Relaxed structures from a DFT study of these cases:
- C on Si's site with added H near the interface of SiO2 on Si(001)
- C on Si's site near the interface of SiO2 on Si(001)

They can include metastable forms and reference structures, such as a clean host or a free molecule. Learned potentials proposed many of the starting structures, and made any amorphous part.

A periodic cell (CH6O86Si165, charge -2), relaxed in r2SCAN:
258
Lattice="12.1738 0 0 0 12.1738 0 -0.3008 0.1299 29.8115" pbc="T T T"
O 5.985 6.075 0.097
Si 9.363 11.26 0.121
O 3.818 1.397 0.202
Si 2.46 8.952 0.418
O 10.419 10.097 0.482
Si 2.27 0.93 0.56
Si 11.732 7.684 0.638
Si 7.12 10.579 0.646
Si 5.293 1.925 0.71
Si 4.499 5.561 0.654
Si 7.468 6.617 0.694
Si 11.912 3.907 0.751
Si 9.561 3.29 0.9
O 9.889 0.324 1.003
Si 2.329 10.986 1.694
Si 3.525 7.347 1.834
Si 6.118 0.09 1.946
Si 7.21 8.598 1.943
Si 10.914 9.436 1.933
Si 1.127 2.437 1.969
Si 12.109 5.874 1.988
Si 4.831 3.742 2.081
Si 8.42 4.967 2.057
Si 9.668 1.405 2.225
Si 0.516 10.422 3.174
Si 4.178 11.563 3.166
Si 2.93 3.141 3.33
Si 1.765 6.649 3.265
Si 5.333 8.013 3.252
Si 9.047 9.102 3.346
Si 6.647 4.291 3.434
Si 10.259 5.557 3.402
Si 7.818 0.696 3.451
Si 11.584 1.792 3.466
Si 3.554 1.225 4.587
Si 1.13 8.555 4.556
Si 10.885 3.685 4.716
Si 2.37 4.924 4.735
Si 5.998 6.19 4.667
Si 4.765 9.804 4.654
Si 8.448 10.971 4.695
Si -0.042 12.115 4.74
Si 7.212 2.484 4.815
Si 9.657 7.348 4.775
Si 1.785 0.615 6.041
Si 11.529 7.978 6.038
Si 2.938 9.157 5.994
Si 6.606 10.361 6.046
Si 5.343 1.827 6.054
Si 9.068 3.085 6.11
Si 0.532 4.313 6.073
Si 4.204 5.534 6.059
Si 7.808 6.739 6.088
Si 10.271 11.571 6.079
Si 9.683 1.249 7.436
Si 1.155 2.461 7.391
Si 4.785 3.681 7.393
Si -0.063 6.147 7.413
Si 3.575 7.359 7.396
Si 7.222 8.556 7.449
Si 10.886 9.758 7.442
Si 2.367 10.969 7.392
Si 5.992 12.183 7.411
Si 8.43 4.913 7.451
Si 7.83 0.638 8.761
Si 11.512 1.891 8.789
Si 2.971 3.078 8.757
Si 6.587 4.286 8.79
Si 10.281 5.528 8.778
Si 1.76 6.737 8.771
Si 5.393 7.934 8.796
Si 9.069 9.133 8.819
Si 0.539 10.4 8.772
Si 4.17 11.552 8.782
Si -0.068 0.058 10.132
Si 3.577 1.247 10.113
Si 7.24 2.465 10.131
Si 2.389 4.901 10.129
Si 1.124 8.564 10.12
Si 8.437 10.993 10.128
Si 10.93 3.743 10.171
Si 5.965 6.108 10.192
Si 9.678 7.29 10.198
Si 4.766 9.729 10.175
Si 1.756 0.665 11.489
Si 5.407 1.848 11.468
Si 9.072 3.107 11.475
Si 0.615 4.352 11.547
Si 7.819 6.678 11.528
Si 11.54 7.897 11.536
Si 2.928 9.082 11.523
Si 6.602 10.388 11.485
Si 10.268 11.618 11.469
Si 4.128 5.521 11.593
Si 9.686 1.295 12.821
Si 7.125 8.524 12.803
Si 10.824 9.752 12.782
Si 2.331 10.962 12.771
Si 6.011 12.224 12.848
Si 1.212 2.498 12.88
Si 4.825 3.646 12.856
Si 8.507 4.879 12.924
Si 0.219 6.194 12.999
Si 3.302 7.26 13.023
Si 8.959 9.168 14.13
Si 0.525 10.244 14.087
Si 4.136 11.585 14.139
Si 7.855 0.726 14.191
Si 11.517 1.896 14.186
Si 10.458 5.524 14.186
C 1.742 6.714 14.187
Si 5.28 7.948 14.178
Si 3.031 3.113 14.287
Si 6.609 4.239 14.284
Si 2.346 5.184 15.338
Si 1.185 8.275 15.337
Si 9.713 7.364 15.425
Si -0.08 12.137 15.372
Si 5.97 6.164 15.508
Si 8.398 11.038 15.473
Si 3.573 1.151 15.644
Si 10.914 3.694 15.621
Si 4.788 9.799 15.551
Si 7.161 2.387 15.749
Si 7.94 6.579 16.667
Si 11.376 8.346 16.749
Si 2.83 9.263 16.725
Si 10.365 11.352 16.694
Si 0.703 4.327 16.797
Si 6.451 10.928 16.788
Si 1.766 12.226 16.771
Si 8.888 3.551 16.88
Si 4.154 5.644 16.884
Si 5.548 1.045 16.99
O 10.97 9.882 17.094
O 8.285 5.056 17.174
O 2.183 10.694 17.174
H 4.403 4.319 17.531
O 0.465 5.658 17.697
O 1.224 3.229 17.905
O 7.865 7.623 17.928
H 10.15 12.129 17.946
O 1.338 0.649 18.239
O 3.054 8.443 18.152
O 6.868 10.153 18.2
O 11.458 7.808 18.302
O 9.258 3.109 18.426
Si 4.113 7.294 18.614
Si 11.737 6.326 18.838
Si 7.013 8.662 18.812
Si 1.627 2.064 18.945
O 5.527 8.038 18.946
O 10.354 5.519 18.998
Si 4.634 1.34 19.185
O 3.218 2.17 19.261
Si 9.651 4.187 19.575
O 4.365 12.014 19.808
O 3.697 6.718 20.111
O 5.636 2.136 20.193
O 0.405 6.341 20.2
O 7.806 8.801 20.22
O 0.753 2.078 20.32
O 8.369 4.659 20.412
O 10.726 3.473 20.515
H 2.141 11.036 20.567
O 6.049 5.726 20.798
Si 3.472 11.407 21.038
O 10.602 0.9 21.099
O 8.013 1.478 21.084
Si 11.537 2.24 21.126
H 2.384 7.994 21.076
O 8.731 11.145 21.095
Si 4.682 6.373 21.37
Si 6.56 2.035 21.509
Si 7.255 4.936 21.519
Si 8.113 9.708 21.521
Si 9.131 0.441 21.621
Si 0.534 6.955 21.676
O 4.192 10.111 21.688
O 1.729 8.037 21.78
O 6.732 3.524 22.124
O 11.32 7.676 22.067
O 3.351 0.369 22.194
O 5.057 7.716 22.182
O 3.983 5.264 22.317
O 6.715 9.853 22.312
O 9.183 9.048 22.522
O 5.871 1.083 22.639
Si 5.232 9.273 22.582
O 11.8 2.664 22.673
O 0.767 5.689 22.655
O 7.775 5.846 22.758
O 9.058 0.493 23.241
Si 4.341 1.147 23.2
O 3.906 2.698 23.159
O 9.974 4.582 23.187
Si 10.38 8.251 23.23
Si 3.873 4.246 23.57
Si 11.008 3.506 23.812
Si 8.953 5.65 23.854
O 9.731 7.042 24.102
Si 1.071 5.303 24.184
O 11.274 9.161 24.235
O 4.985 9.437 24.185
O 2.452 4.498 24.285
O 11.319 0.236 24.455
Si 9.86 0.916 24.57
O 4.247 0.462 24.673
O 10.096 2.509 24.695
O -0.094 4.305 24.723
O 5.042 4.525 24.663
O 1.133 6.658 25.044
O 1.705 11.989 24.965
O 4.8 7.062 25.114
O 8.387 5.105 25.256
Si 5.434 8.512 25.444
O 7.061 8.502 25.597
Si 0.231 12.161 25.613
Si 4.941 5.63 25.846
Si 11.176 9.383 25.848
Si 3.096 12.279 25.76
O 9.078 0.436 25.877
O 9.585 9.425 26.11
O -0.245 10.757 26.307
Si 1.122 7.378 26.49
O 2.263 8.527 26.494
O 0.326 1.323 26.565
O 11.867 8.139 26.639
Si 8.065 9.268 26.628
O 2.918 1.397 26.727
Si 7.747 5.085 26.739
O 6.28 5.763 26.727
O 3.325 11.005 26.721
O 3.67 5.262 26.75
O 7.456 10.761 26.802
O 4.818 8.972 26.873
O 7.44 3.568 27.182
Si 8.286 12.101 27.177
Si 3.325 9.48 27.261
Si 1.569 1.93 27.468
O 1.763 3.553 27.607
O 1.391 6.212 27.598
O 7.279 1.053 27.723
O 8.729 5.894 27.742
Si 2.487 5.011 27.819
O 8.15 8.472 28.026
Si 7.28 2.523 28.402
O 9.322 11.732 28.357
Si 8.734 7.156 28.804
O 3.015 9.384 28.842
O 1.281 1.212 28.887
H -0.16 4.265 29.15
O 5.885 2.598 29.231
H 6.039 10.506 29.205
O 8.556 2.808 29.338
O 3.183 5.161 29.268
O 10.27 7.437 29.308
O 0.668 8.459 29.796

A periodic cell (CH6O86Si165, charge -1, net moment 1 μB), relaxed in r2SCAN:
258
Lattice="12.1738 0 0 0 12.1738 0 -0.3008 0.1299 29.8115" pbc="T T T"
O 0.973 8.331 0
O 5.987 6.075 0.107
Si 9.368 11.26 0.116
O 3.823 1.395 0.216
Si 2.467 8.953 0.415
O 10.425 10.099 0.486
Si 2.274 0.93 0.556
Si 11.734 7.685 0.641
Si 7.125 10.575 0.642
Si 5.302 1.925 0.712
Si 11.917 3.911 0.749
Si 4.499 5.558 0.651
Si 7.473 6.619 0.69
Si 9.568 3.291 0.904
O 9.886 0.321 1.008
Si 2.335 10.986 1.695
Si 3.528 7.345 1.834
Si 6.125 0.086 1.944
Si 7.216 8.597 1.945
Si 10.916 9.44 1.934
Si 1.127 2.437 1.967
Si 12.109 5.875 1.992
Si 4.833 3.741 2.083
Si 8.423 4.967 2.055
Si 9.67 1.401 2.228
Si 0.522 10.422 3.176
Si 4.184 11.562 3.166
Si 2.931 3.142 3.33
Si 1.771 6.647 3.268
Si 5.337 8.012 3.253
Si 9.051 9.102 3.348
Si 6.651 4.288 3.433
Si 10.258 5.558 3.404
Si 7.819 0.693 3.453
Si 11.588 1.788 3.466
Si 3.556 1.224 4.584
Si 1.133 8.554 4.557
Si 10.883 3.684 4.716
Si 2.371 4.922 4.735
Si 6.001 6.186 4.664
Si 4.767 9.803 4.652
Si 8.453 10.97 4.697
Si -0.04 12.114 4.741
Si 7.212 2.482 4.814
Si 9.659 7.348 4.777
Si 1.788 0.614 6.039
Si 11.531 7.977 6.037
Si 2.94 9.157 5.991
Si 6.61 10.361 6.044
Si 5.341 1.826 6.052
Si 9.067 3.083 6.11
Si 0.531 4.312 6.069
Si 4.206 5.533 6.057
Si 7.809 6.739 6.086
Si 10.273 11.57 6.078
Si 9.683 1.247 7.435
Si 1.153 2.46 7.389
Si 4.784 3.68 7.395
Si -0.064 6.144 7.413
Si 3.575 7.357 7.396
Si 7.223 8.555 7.45
Si 10.887 9.758 7.441
Si 2.367 10.967 7.395
Si 5.99 12.181 7.412
Si 8.427 4.912 7.451
Si 7.83 0.637 8.758
Si 11.512 1.889 8.788
Si 2.969 3.077 8.756
Si 6.585 4.285 8.793
Si 10.279 5.528 8.777
Si 1.761 6.734 8.77
Si 5.393 7.935 8.796
Si 9.07 9.133 8.818
Si 0.538 10.4 8.772
Si 4.17 11.549 8.786
Si -0.07 0.058 10.131
Si 3.575 1.244 10.11
Si 7.239 2.463 10.128
Si 2.387 4.899 10.126
Si 1.123 8.56 10.117
Si 8.435 10.992 10.125
Si 10.928 3.74 10.168
Si 5.962 6.107 10.19
Si 9.676 7.291 10.197
Si 4.765 9.728 10.176
Si 1.753 0.664 11.486
Si 5.406 1.846 11.466
Si 9.07 3.106 11.474
Si 0.613 4.35 11.544
Si 7.817 6.678 11.528
Si 11.538 7.9 11.534
Si 2.922 9.082 11.522
Si 6.601 10.387 11.484
Si 10.264 11.619 11.468
Si 4.125 5.517 11.592
Si 9.682 1.294 12.821
Si 7.123 8.524 12.804
Si 10.819 9.754 12.78
Si 2.327 10.963 12.771
Si 6.007 12.223 12.848
Si 1.209 2.498 12.88
Si 4.825 3.644 12.858
Si 8.503 4.878 12.921
Si 0.217 6.194 12.995
Si 3.296 7.259 13.025
Si 8.957 9.168 14.127
Si 0.521 10.247 14.085
Si 4.13 11.587 14.139
Si 7.851 0.727 14.188
Si 11.512 1.899 14.184
Si 10.452 5.524 14.178
C 1.739 6.713 14.182
Si 5.276 7.949 14.18
Si 3.028 3.113 14.285
Si 6.609 4.238 14.286
Si 2.347 5.185 15.34
Si 1.185 8.275 15.333
Si 9.71 7.362 15.421
Si -0.085 12.141 15.371
Si 5.965 6.164 15.508
Si 4.783 9.801 15.549
Si 8.392 11.037 15.471
Si 3.568 1.149 15.645
Si 10.911 3.697 15.621
Si 7.157 2.387 15.751
Si 7.937 6.583 16.666
Si 11.373 8.341 16.748
Si 2.828 9.261 16.726
Si 10.36 11.354 16.693
Si 0.7 4.331 16.801
Si 6.446 10.929 16.79
Si 1.76 12.227 16.773
Si 8.885 3.552 16.884
Si 4.151 5.646 16.887
Si 5.539 1.049 16.993
O 10.968 9.881 17.071
O 8.281 5.058 17.162
O 2.17 10.69 17.161
H 4.394 4.313 17.519
O 0.463 5.667 17.69
O 1.221 3.225 17.895
O 7.863 7.633 17.919
H 10.147 12.124 17.949
O 3.05 8.439 18.149
O 1.337 0.649 18.238
O 6.863 10.157 18.198
O 11.452 7.809 18.299
O 9.254 3.112 18.426
Si 4.111 7.294 18.62
Si 11.736 6.328 18.84
Si 7.011 8.665 18.814
Si 1.624 2.065 18.945
O 5.525 8.04 18.933
O 10.355 5.516 18.99
Si 4.629 1.34 19.193
O 3.216 2.175 19.251
Si 9.651 4.188 19.579
O 4.353 12.013 19.803
O 3.697 6.718 20.112
O 5.637 2.133 20.191
O 0.408 6.346 20.197
O 7.805 8.804 20.217
O 0.752 2.082 20.317
O 8.368 4.665 20.409
O 10.728 3.474 20.513
H 2.136 11.032 20.573
O 6.049 5.729 20.796
Si 3.467 11.405 21.042
O 10.601 0.9 21.095
O 8.013 1.479 21.081
Si 11.536 2.24 21.128
H 2.384 8.008 21.081
O 8.73 11.146 21.093
Si 4.682 6.372 21.374
Si 6.561 2.034 21.51
Si 7.254 4.938 21.52
Si 8.113 9.709 21.522
Si 9.131 0.441 21.621
Si 0.536 6.957 21.677
O 4.191 10.11 21.689
O 1.726 8.043 21.783
O 6.731 3.525 22.119
O 11.319 7.672 22.065
O 3.351 0.371 22.193
O 5.055 7.718 22.182
O 3.984 5.262 22.319
O 6.714 9.853 22.311
O 9.183 9.047 22.52
O 5.871 1.082 22.637
Si 5.231 9.274 22.584
O 11.8 2.664 22.673
O 0.774 5.689 22.652
O 7.774 5.846 22.76
O 9.059 0.495 23.24
Si 4.342 1.147 23.201
O 3.907 2.697 23.16
O 9.975 4.583 23.185
Si 10.38 8.25 23.229
Si 3.874 4.245 23.573
Si 11.008 3.508 23.812
Si 8.954 5.651 23.853
O 9.73 7.043 24.103
Si 1.073 5.303 24.183
O 11.274 9.159 24.235
O 4.987 9.436 24.187
O 2.455 4.5 24.29
O 11.318 0.237 24.457
Si 9.86 0.919 24.569
O 4.248 0.461 24.674
O 10.097 2.511 24.696
O -0.092 4.307 24.722
O 5.045 4.524 24.665
O 1.134 6.659 25.043
O 1.705 11.992 24.966
O 4.803 7.061 25.119
O 8.391 5.104 25.257
Si 5.435 8.512 25.446
O 7.062 8.501 25.602
Si 0.231 12.16 25.613
Si 4.945 5.628 25.848
Si 11.177 9.382 25.847
Si 3.096 12.28 25.759
O 9.076 0.44 25.877
O 9.586 9.426 26.113
O -0.243 10.755 26.307
Si 1.122 7.378 26.488
O 2.263 8.527 26.498
O 0.325 1.321 26.569
O 11.867 8.139 26.641
Si 8.067 9.269 26.628
O 2.92 1.398 26.729
Si 7.751 5.085 26.738
O 6.283 5.758 26.732
O 3.323 11.007 26.725
O 3.677 5.259 26.758
O 7.457 10.762 26.809
O 4.82 8.974 26.875
O 7.453 3.568 27.189
Si 8.289 12.102 27.176
Si 3.326 9.482 27.258
Si 1.569 1.931 27.465
O 1.762 3.553 27.613
O 1.393 6.213 27.6
O 7.285 1.051 27.737
O 8.733 5.894 27.744
Si 2.488 5.011 27.817
O 8.155 8.477 28.031
Si 7.29 2.523 28.406
O 9.329 11.733 28.357
Si 8.738 7.158 28.799
O 3.019 9.386 28.844
O 1.285 1.214 28.889
H -0.156 4.274 29.15
O 5.897 2.603 29.243
H 6.036 10.496 29.209
O 8.567 2.807 29.347
O 3.18 5.158 29.273
O 10.271 7.435 29.318

A periodic cell (CH6O86Si165), relaxed in r2SCAN:
258
Lattice="12.1738 0 0 0 12.1738 0 -0.3008 0.1299 29.8115" pbc="T T T"
O 0.977 8.332 0.013
O 5.989 6.075 0.115
Si 9.371 11.26 0.112
O 3.828 1.393 0.228
Si 2.474 8.955 0.412
O 10.429 10.101 0.488
Si 2.276 0.93 0.552
Si 4.499 5.555 0.648
Si 11.736 7.685 0.642
Si 7.128 10.572 0.638
Si 5.308 1.925 0.712
Si 11.921 3.914 0.748
Si 7.477 6.62 0.685
Si 9.573 3.29 0.908
O 9.883 0.316 1.016
Si 2.338 10.986 1.695
Si 3.531 7.344 1.833
Si 6.129 0.082 1.941
Si 7.219 8.595 1.945
Si 10.917 9.441 1.934
Si 1.126 2.436 1.966
Si 12.109 5.876 1.996
Si 4.835 3.74 2.084
Si 8.424 4.968 2.053
Si 9.671 1.398 2.231
Si 0.526 10.422 3.178
Si 4.189 11.562 3.166
Si 2.931 3.143 3.33
Si 1.775 6.646 3.27
Si 5.339 8.012 3.253
Si 9.053 9.102 3.349
Si 6.652 4.285 3.432
Si 10.257 5.559 3.405
Si 7.817 0.691 3.454
Si 11.589 1.786 3.467
Si 3.555 1.222 4.581
Si 1.134 8.553 4.557
Si 4.768 9.803 4.65
Si 10.879 3.683 4.717
Si 2.371 4.921 4.736
Si 6.002 6.183 4.661
Si 8.454 10.968 4.697
Si -0.04 12.112 4.741
Si 7.211 2.48 4.814
Si 9.659 7.348 4.779
Si 1.788 0.612 6.037
Si 5.338 1.826 6.049
Si 11.53 7.975 6.037
Si 2.94 9.158 5.989
Si 6.61 10.362 6.043
Si 9.064 3.081 6.11
Si 0.527 4.311 6.066
Si 4.207 5.531 6.054
Si 7.808 6.739 6.083
Si 10.273 11.569 6.077
Si 9.681 1.245 7.435
Si 1.148 2.458 7.388
Si 4.78 3.678 7.397
Si -0.068 6.14 7.412
Si 3.572 7.355 7.397
Si 10.885 9.758 7.439
Si 2.364 10.966 7.399
Si 5.985 12.18 7.414
Si 8.423 4.912 7.451
Si 7.222 8.553 7.45
Si 7.826 0.635 8.755
Si 11.508 1.887 8.787
Si 2.965 3.075 8.755
Si 6.581 4.285 8.796
Si 10.275 5.529 8.776
Si 1.759 6.731 8.77
Si 5.39 7.935 8.795
Si 9.069 9.133 8.816
Si 0.535 10.398 8.772
Si 4.167 11.546 8.79
Si -0.075 0.057 10.13
Si 3.571 1.241 10.108
Si 7.235 2.462 10.126
Si 2.384 4.897 10.124
Si 1.121 8.556 10.113
Si 8.431 10.99 10.123
Si 10.923 3.735 10.165
Si 5.958 6.106 10.188
Si 9.672 7.292 10.196
Si 4.761 9.726 10.175
Si 1.748 0.663 11.485
Si 5.402 1.843 11.464
Si 9.066 3.104 11.473
Si 0.609 4.347 11.542
Si 7.814 6.678 11.527
Si 11.534 7.903 11.533
Si 2.914 9.082 11.522
Si 6.599 10.386 11.483
Si 10.257 11.62 11.468
Si 4.12 5.513 11.591
Si 9.678 1.294 12.822
Si 7.121 8.523 12.805
Si 10.813 9.755 12.78
Si 2.322 10.963 12.772
Si 6 12.22 12.848
Si 1.204 2.496 12.881
Si 4.824 3.642 12.861
Si 8.497 4.876 12.919
Si 0.214 6.192 12.992
Si 3.289 7.259 13.027
Si 8.953 9.168 14.125
Si 0.516 10.25 14.084
Si 4.123 11.587 14.139
Si 7.846 0.725 14.185
Si 11.506 1.901 14.183
Si 10.445 5.521 14.172
C 1.735 6.712 14.177
Si 5.272 7.948 14.181
Si 3.025 3.112 14.283
Si 6.608 4.237 14.289
Si 2.348 5.185 15.34
Si 1.184 8.273 15.331
Si 9.705 7.359 15.417
Si -0.09 12.144 15.372
Si 5.961 6.163 15.509
Si 4.779 9.803 15.548
Si 8.386 11.036 15.469
Si 3.564 1.145 15.645
Si 10.907 3.7 15.621
Si 7.152 2.385 15.752
Si 7.934 6.585 16.668
Si 11.369 8.335 16.746
Si 2.825 9.259 16.728
Si 10.355 11.353 16.695
Si 0.698 4.334 16.804
Si 6.442 10.928 16.791
Si 1.755 12.228 16.776
Si 8.881 3.55 16.888
Si 4.147 5.646 16.89
Si 5.532 1.051 16.996
O 10.966 9.877 17.049
O 8.272 5.055 17.149
O 2.159 10.686 17.149
H 4.385 4.304 17.503
O 0.464 5.676 17.681
O 1.217 3.221 17.886
O 7.865 7.638 17.914
H 10.142 12.116 17.953
O 3.047 8.436 18.145
O 1.337 0.65 18.238
O 6.862 10.158 18.194
O 11.446 7.808 18.295
O 9.249 3.111 18.426
Si 4.111 7.295 18.626
Si 11.734 6.327 18.84
Si 7.013 8.667 18.816
Si 1.624 2.067 18.947
O 5.526 8.041 18.92
O 10.356 5.508 18.972
Si 4.626 1.341 19.201
O 3.217 2.182 19.241
Si 9.651 4.188 19.581
O 4.343 12.014 19.799
O 3.701 6.719 20.115
O 5.639 2.132 20.191
O 0.404 6.343 20.195
O 7.806 8.807 20.216
O 0.753 2.086 20.315
O 8.37 4.673 20.405
O 10.731 3.475 20.509
H 2.134 11.028 20.582
O 6.052 5.734 20.794
Si 3.465 11.405 21.048
O 10.603 0.902 21.091
O 8.016 1.482 21.077
Si 11.536 2.241 21.13
H 2.39 8.002 21.084
O 8.73 11.149 21.091
Si 4.687 6.373 21.379
Si 6.565 2.036 21.512
Si 7.257 4.942 21.52
Si 8.117 9.712 21.525
Si 9.133 0.443 21.62
Si 0.536 6.957 21.677
O 4.198 10.114 21.689
O 1.72 8.05 21.773
O 6.734 3.528 22.116
O 11.318 7.666 22.066
O 3.355 0.376 22.193
O 5.055 7.721 22.183
O 3.989 5.263 22.321
O 6.719 9.852 22.314
O 9.19 9.05 22.517
O 5.875 1.083 22.637
O 0.784 5.689 22.65
Si 5.235 9.276 22.588
O 11.801 2.666 22.673
O 7.776 5.848 22.76
O 9.061 0.499 23.239
Si 4.346 1.15 23.203
O 3.912 2.7 23.162
O 9.978 4.586 23.184
Si 10.383 8.25 23.23
Si 3.879 4.246 23.577
Si 11.011 3.511 23.813
Si 8.957 5.653 23.853
O 9.729 7.047 24.106
Si 1.078 5.305 24.182
O 11.279 9.159 24.235
O 4.99 9.438 24.19
O 2.461 4.503 24.294
O 11.319 0.238 24.458
Si 9.862 0.923 24.568
O 4.252 0.462 24.675
O 10.1 2.514 24.697
O -0.088 4.309 24.721
O 5.05 4.525 24.668
O 1.138 6.66 25.043
O 1.709 11.995 24.967
O 4.806 7.062 25.126
O 8.394 5.105 25.258
Si 5.439 8.513 25.449
O 7.066 8.501 25.607
Si 0.233 12.161 25.612
Si 11.182 9.383 25.846
Si 3.099 12.283 25.759
O 9.075 0.445 25.877
Si 4.95 5.628 25.852
O 9.591 9.429 26.116
O -0.238 10.756 26.308
Si 1.125 7.38 26.487
O 2.266 8.528 26.502
O 0.326 1.321 26.571
O 11.87 8.14 26.645
Si 8.072 9.272 26.628
O 2.923 1.401 26.732
Si 7.757 5.085 26.736
O 6.288 5.756 26.738
O 3.325 11.011 26.729
O 3.684 5.258 26.765
O 7.461 10.763 26.815
O 4.824 8.977 26.879
O 7.464 3.568 27.195
Si 8.292 12.104 27.174
Si 3.33 9.485 27.256
Si 1.571 1.933 27.461
O 1.761 3.554 27.618
O 1.397 6.216 27.603
O 7.289 1.049 27.747
O 8.739 5.894 27.747
Si 2.489 5.012 27.815
O 8.162 8.482 28.035
Si 7.297 2.524 28.408
O 9.334 11.737 28.357
Si 8.742 7.16 28.794
O 3.023 9.389 28.846
O 1.288 1.218 28.891
H -0.151 4.28 29.15
H 6.032 10.486 29.211
O 5.906 2.607 29.252
O 3.177 5.156 29.278
O 10.273 7.433 29.327
O 8.573 2.804 29.355
